Relaxed structures from a DFT study of one Li atom on free-standing pristine monolayer 1H-WSe2, at 4% biaxial tension

They can include metastable forms and reference structures, such as a clean host or a free molecule. Learned potentials proposed many of the starting structures, and made any amorphous part.

A slab (LiSe54W27, net moment 1 μB), relaxed in r2SCAN+rVV10:
82
Lattice="15.4402 8.9144 0 -15.4402 8.9144 0 0 0 17" pbc="T T F"
Se -6.869 3.965 6.15
Se 6.867 3.965 6.15
Se -8.579 6.935 6.145
Se -5.149 6.933 6.145
Se -1.716 6.927 6.149
Se 1.716 6.933 6.145
Se 5.146 6.934 6.145
Se -10.289 9.909 6.15
Se -6.862 9.904 6.146
Se -3.432 9.899 6.15
Se -0.002 9.899 6.15
Se 3.429 9.904 6.145
Se 6.857 9.909 6.15
Se 5.14 12.879 6.149
Se -1.716 0.994 6.182
Se 1.724 0.997 6.154
Se -3.438 3.961 6.154
Se 0.005 3.961 6.153
Se 3.436 3.964 6.15
Se -12.008 6.939 6.154
Se 8.574 6.939 6.153
Se 12.005 6.932 6.182
Se 10.282 9.91 6.154
Se -5.144 12.872 6.154
Se -1.716 12.865 6.154
Se 1.711 12.871 6.152
Se 0.001 15.846 6.182
W 0.025 1.992 7.78
W 3.439 1.986 7.774
W -1.715 4.949 7.771
W -8.583 4.957 7.766
W -5.154 4.958 7.768
W 1.72 4.957 7.768
W 5.15 4.956 7.767
W 8.579 4.956 7.771
W -13.705 7.942 7.78
W -10.287 7.927 7.768
W -6.863 7.924 7.765
W -3.434 7.918 7.767
W 0 7.919 7.766
W 3.43 7.924 7.764
W 6.854 7.926 7.768
W 10.27 7.941 7.78
W 13.724 7.924 7.792
W -8.573 10.897 7.767
W -5.149 10.887 7.769
W -1.717 10.885 7.773
W 1.716 10.888 7.768
W 5.14 10.897 7.766
W 8.568 10.901 7.774
W 11.982 10.904 7.78
W -3.426 13.84 7.78
W -0.005 13.839 7.78
W 3.426 13.867 7.77
Se -1.716 1.036 9.389
Se 1.735 1.003 9.401
Se -6.872 3.971 9.388
Se -3.443 3.976 9.39
Se 0.01 3.977 9.392
Se 3.439 3.97 9.388
Se 6.863 3.963 9.386
Se -11.993 6.935 9.389
Se -8.576 6.935 9.386
Se -5.151 6.936 9.387
Se -1.716 6.931 9.386
Se 1.718 6.936 9.386
Se 5.142 6.935 9.386
Se 8.559 6.935 9.391
Se 11.968 6.911 9.389
Se -10.283 9.907 9.388
Se -6.864 9.901 9.387
Se -3.436 9.893 9.388
Se 0.002 9.894 9.387
Se 3.431 9.901 9.386
Se 6.85 9.908 9.387
Se 10.271 9.916 9.401
Se -5.155 12.86 9.39
Se -1.716 12.852 9.401
Se 1.722 12.86 9.391
Se 5.143 12.877 9.385
Se 0.038 15.824 9.389
Li 13.723 7.924 10.855

A slab (LiSe54W27, net moment 1 μB), relaxed in r2SCAN+rVV10:
82
Lattice="15.4402 8.9144 0 -15.4402 8.9144 0 0 0 17" pbc="T T F"
Se -1.725 0.997 6.136
Se 1.723 0.996 6.136
Se -6.87 3.967 6.111
Se -3.442 3.965 6.116
Se -0.001 3.962 6.116
Se 3.44 3.965 6.116
Se 6.868 3.966 6.111
Se -12.01 6.934 6.119
Se -8.582 6.937 6.111
Se -5.152 6.935 6.109
Se -1.718 6.929 6.112
Se 1.716 6.929 6.111
Se 5.149 6.935 6.108
Se 8.579 6.937 6.111
Se 12.008 6.934 6.119
Se -10.287 9.911 6.115
Se -6.86 9.908 6.109
Se -3.432 9.901 6.109
Se -0.001 9.897 6.111
Se 3.43 9.901 6.109
Se 6.858 9.908 6.109
Se 10.284 9.911 6.115
Se -5.143 12.877 6.112
Se -1.714 12.866 6.114
Se 1.712 12.866 6.114
Se 5.141 12.877 6.112
Se -0.001 15.836 6.137
W -3.458 1.995 7.741
W -0.001 1.997 7.741
W 3.456 1.995 7.741
W -8.584 4.956 7.73
W -5.157 4.959 7.732
W -1.72 4.952 7.734
W 1.718 4.952 7.734
W 5.154 4.959 7.731
W 8.581 4.956 7.73
W -13.714 7.918 7.741
W -10.29 7.928 7.734
W -6.864 7.926 7.728
W -3.435 7.921 7.729
W -0.001 7.919 7.729
W 3.433 7.921 7.728
W 6.862 7.926 7.728
W 10.288 7.928 7.734
W 13.712 7.918 7.741
W -8.57 10.901 7.732
W -5.145 10.894 7.729
W -1.718 10.885 7.732
W 1.715 10.885 7.732
W 5.143 10.894 7.729
W 8.568 10.9 7.732
W -0.001 13.834 7.741
W -3.428 13.861 7.734
W 3.425 13.861 7.734
Se -6.872 3.968 9.35
Se 6.87 3.968 9.35
Se -8.576 6.936 9.349
Se -5.152 6.938 9.349
Se -1.719 6.935 9.348
Se 1.717 6.935 9.348
Se 5.15 6.938 9.349
Se 8.574 6.936 9.349
Se -6.857 9.906 9.348
Se -3.435 9.898 9.348
Se -0.001 9.895 9.35
Se 3.433 9.898 9.348
Se 6.855 9.906 9.348
Se -5.147 12.873 9.348
Se 5.145 12.873 9.348
Se -0.001 15.817 9.349
Se -1.741 1.006 9.351
Se 1.739 1.006 9.351
Se -3.447 3.979 9.353
Se -0.001 3.977 9.356
Se 3.444 3.978 9.353
Se -11.997 6.926 9.353
Se 11.995 6.927 9.353
Se -10.273 9.908 9.354
Se 10.271 9.908 9.354
Se -1.723 12.855 9.355
Se 1.721 12.855 9.355
Li -0.001 17.825 10.892

A slab (LiSe54W27, net moment 1 μB), relaxed in r2SCAN+rVV10:
82
Lattice="15.4402 8.9144 0 -15.4402 8.9144 0 0 0 17" pbc="T T F"
Se -6.846 3.954 6.149
Se -8.564 6.925 6.147
Se -5.132 6.922 6.15
Se 5.172 6.924 6.148
Se 8.604 6.925 6.148
Se -6.843 9.894 6.143
Se -3.413 9.891 6.143
Se 0.019 9.886 6.146
Se 3.452 9.892 6.142
Se 6.883 9.895 6.143
Se -8.554 12.868 6.148
Se -5.126 12.864 6.143
Se -1.695 12.859 6.148
Se 1.734 12.859 6.147
Se 5.165 12.864 6.142
Se -1.697 0.978 6.188
Se -3.419 3.955 6.159
Se 0.018 3.951 6.187
Se 3.459 3.955 6.155
Se -1.702 6.917 6.154
Se 1.74 6.919 6.154
Se -13.703 9.892 6.185
Se -10.272 9.898 6.152
Se 10.314 9.9 6.156
Se -3.406 15.833 6.154
Se 0.019 15.826 6.156
Se 3.446 15.832 6.153
W -3.431 1.988 7.785
W 0.021 1.968 7.798
W -5.136 4.945 7.775
W 1.761 4.948 7.782
W 5.175 4.946 7.773
W -1.722 4.951 7.785
W -10.276 7.915 7.769
W -6.847 7.916 7.765
W -3.417 7.916 7.768
W 0.018 7.908 7.77
W 3.457 7.918 7.766
W 6.886 7.916 7.765
W 10.317 7.912 7.771
W -11.966 10.9 7.781
W -8.552 10.885 7.767
W -5.127 10.883 7.762
W -1.697 10.878 7.764
W 1.736 10.878 7.763
W 5.166 10.884 7.761
W 8.59 10.887 7.768
W -3.413 13.848 7.767
W 0.02 13.844 7.772
W 3.453 13.847 7.766
W -6.838 13.856 7.765
W 6.876 13.857 7.765
W -1.691 16.798 7.783
W 1.73 16.799 7.782
Se -3.433 3.964 9.405
Se 0.021 3.996 9.395
Se 3.473 3.961 9.402
Se -8.56 6.923 9.384
Se -5.136 6.931 9.387
Se -1.706 6.939 9.393
Se 1.746 6.937 9.389
Se 5.174 6.931 9.386
Se 8.598 6.921 9.384
Se -13.661 9.869 9.392
Se -10.254 9.894 9.391
Se -6.839 9.894 9.384
Se -3.415 9.896 9.384
Se 0.019 9.892 9.383
Se 3.454 9.896 9.383
Se 6.877 9.895 9.384
Se 10.293 9.894 9.391
Se 13.706 9.869 9.395
Se -8.547 12.867 9.386
Se -5.128 12.86 9.384
Se -1.699 12.852 9.386
Se 1.739 12.852 9.385
Se 5.167 12.86 9.383
Se 8.584 12.867 9.387
Se -3.42 15.818 9.392
Se 0.02 15.81 9.402
Se 3.46 15.818 9.389
Li 0.026 1.967 10.858

A slab (LiSe54W27, net moment 1 μB), relaxed in r2SCAN+rVV10:
82
Lattice="15.4402 8.9144 0 -15.4402 8.9144 0 0 0 17" pbc="T T F"
Se -0.001 4.143 6.792
Se -11.853 6.843 6.791
Se 11.851 6.843 6.793
Se -1.714 0.989 6.94
Se 1.712 0.989 6.939
Se -6.839 3.948 6.88
Se 6.838 3.948 6.881
Se -3.424 3.975 6.879
Se 3.422 3.976 6.879
Se -8.53 6.915 6.878
Se -5.131 6.935 6.872
Se 5.129 6.935 6.873
Se 8.528 6.915 6.879
Se -1.726 6.985 6.878
Se 1.723 6.985 6.878
Se -10.287 9.891 6.879
Se -6.87 9.889 6.873
Se -3.443 9.919 6.872
Se -0.001 9.932 6.88
Se 3.44 9.919 6.872
Se 6.868 9.889 6.872
Se 10.285 9.891 6.88
Se -5.189 12.843 6.879
Se 5.186 12.843 6.878
Se -1.733 12.877 6.879
Se 1.73 12.877 6.878
Se -0.001 15.851 6.94
Li -0.001 0 8.504
W -3.462 1.998 8.5
W 3.46 1.998 8.5
W -0.001 2.345 8.5
W -8.547 4.934 8.499
W 8.545 4.934 8.501
W -5.13 4.96 8.5
W -1.706 5.007 8.5
W 1.704 5.007 8.5
W 5.128 4.961 8.5
W -13.41 7.742 8.5
W 13.408 7.742 8.501
W -10.253 7.887 8.499
W -6.836 7.916 8.5
W 6.834 7.917 8.5
W 10.251 7.887 8.501
W -3.44 7.951 8.499
W -0.001 7.961 8.499
W 3.437 7.951 8.499
W -8.581 10.875 8.5
W -5.168 10.875 8.5
W -1.733 10.907 8.499
W 1.731 10.907 8.499
W 5.166 10.875 8.499
W 8.579 10.875 8.5
W -3.485 13.849 8.5
W -0.001 13.832 8.499
W 3.482 13.849 8.499
Se -1.715 0.989 10.061
Se 1.713 0.99 10.061
Se -6.84 3.948 10.119
Se 6.837 3.948 10.12
Se -3.424 3.976 10.121
Se 3.422 3.976 10.121
Se -8.53 6.915 10.121
Se -5.131 6.935 10.127
Se 5.128 6.936 10.127
Se 8.527 6.915 10.122
Se -1.725 6.985 10.121
Se 1.723 6.986 10.121
Se -10.287 9.891 10.12
Se -6.87 9.889 10.127
Se -3.442 9.918 10.127
Se -0.001 9.932 10.118
Se 3.44 9.919 10.126
Se 6.868 9.889 10.127
Se 10.284 9.891 10.121
Se -5.188 12.842 10.122
Se 5.186 12.843 10.12
Se -1.732 12.876 10.12
Se 1.731 12.876 10.12
Se -0.001 15.85 10.061
Se -0.001 4.144 10.208
Se -11.853 6.842 10.207
Se 11.85 6.842 10.209

A slab (LiSe54W27, net moment 1 μB), relaxed in r2SCAN+rVV10:
82
Lattice="15.4402 8.9144 0 -15.4402 8.9144 0 0 0 17" pbc="T T F"
Se -3.41 4.144 6.791
Se 8.31 6.788 6.782
Se 11.722 6.841 6.849
Se 0.29 15.733 6.841
Se -1.714 1.095 6.894
Se 3.394 3.941 6.879
Se 0.011 4.038 6.855
Se -11.842 6.862 6.853
Se -8.502 6.883 6.866
Se 5.059 6.895 6.874
Se -5.123 6.968 6.877
Se -1.696 7.005 6.878
Se 1.694 6.963 6.868
Se -10.29 9.848 6.877
Se 10.38 9.824 6.933
Se -13.692 9.883 6.896
Se -6.877 9.872 6.87
Se -3.422 9.945 6.88
Se 3.46 9.883 6.871
Se 6.884 9.866 6.878
Se 0.005 9.953 6.878
Se -8.668 12.791 6.872
Se -5.251 12.814 6.87
Se 1.824 12.817 6.87
Se 5.226 12.825 6.878
Se 8.634 12.831 6.881
Se -1.698 12.961 6.908
W 0.069 2.111 8.5
W -3.377 2.342 8.5
W -8.503 4.913 8.5
W 5.089 4.912 8.5
W 8.446 4.885 8.5
W -5.11 4.985 8.5
W -1.707 5.023 8.5
W 1.699 4.992 8.5
W 9.872 7.643 8.5
W -13.496 7.847 8.499
W -10.194 7.861 8.5
W -6.84 7.912 8.5
W 3.396 7.918 8.5
W 6.769 7.866 8.5
W -3.415 7.971 8.5
W 0.011 7.978 8.5
W 12.223 8.675 8.499
W -8.602 10.833 8.5
W 5.185 10.849 8.5
W 8.607 10.847 8.5
W -11.998 10.869 8.5
W -5.184 10.867 8.5
W 1.766 10.871 8.5
W -1.709 10.951 8.5
W -3.568 13.796 8.5
W 0.155 13.831 8.499
W 3.534 13.818 8.5
Li -0.657 17.16 8.496
Se -1.714 1.095 10.105
Se 3.394 3.941 10.121
Se 0.011 4.038 10.145
Se -11.843 6.863 10.147
Se -8.502 6.884 10.135
Se 5.059 6.895 10.127
Se -5.123 6.968 10.124
Se -1.696 7.004 10.122
Se 1.694 6.963 10.132
Se -10.29 9.848 10.123
Se 10.38 9.824 10.067
Se -13.692 9.882 10.103
Se -6.877 9.872 10.131
Se -3.422 9.946 10.121
Se 3.459 9.884 10.13
Se 6.884 9.866 10.123
Se 0.005 9.953 10.122
Se -8.668 12.791 10.128
Se -5.251 12.815 10.13
Se 1.823 12.817 10.129
Se 5.226 12.825 10.123
Se 8.634 12.831 10.12
Se -1.698 12.962 10.091
Se -3.41 4.144 10.209
Se 8.311 6.789 10.218
Se 11.722 6.841 10.15
Se 0.288 15.735 10.155
